Relaxed structures: bilayer LiOH

The layers stand free in vacuum.

One layer alone (2 H, 2 Li and 2 O atoms), relaxed in r2SCAN+rVV10:
6
Lattice="3.5055 0 0 0 3.5055 0 0 0 22.68" pbc="T T F"
H 0 1.753 11.634
O 0 1.753 12.591
Li 0 0 13.435
Li 1.753 1.753 13.435
O 1.753 0 14.279
H 1.753 0 15.237
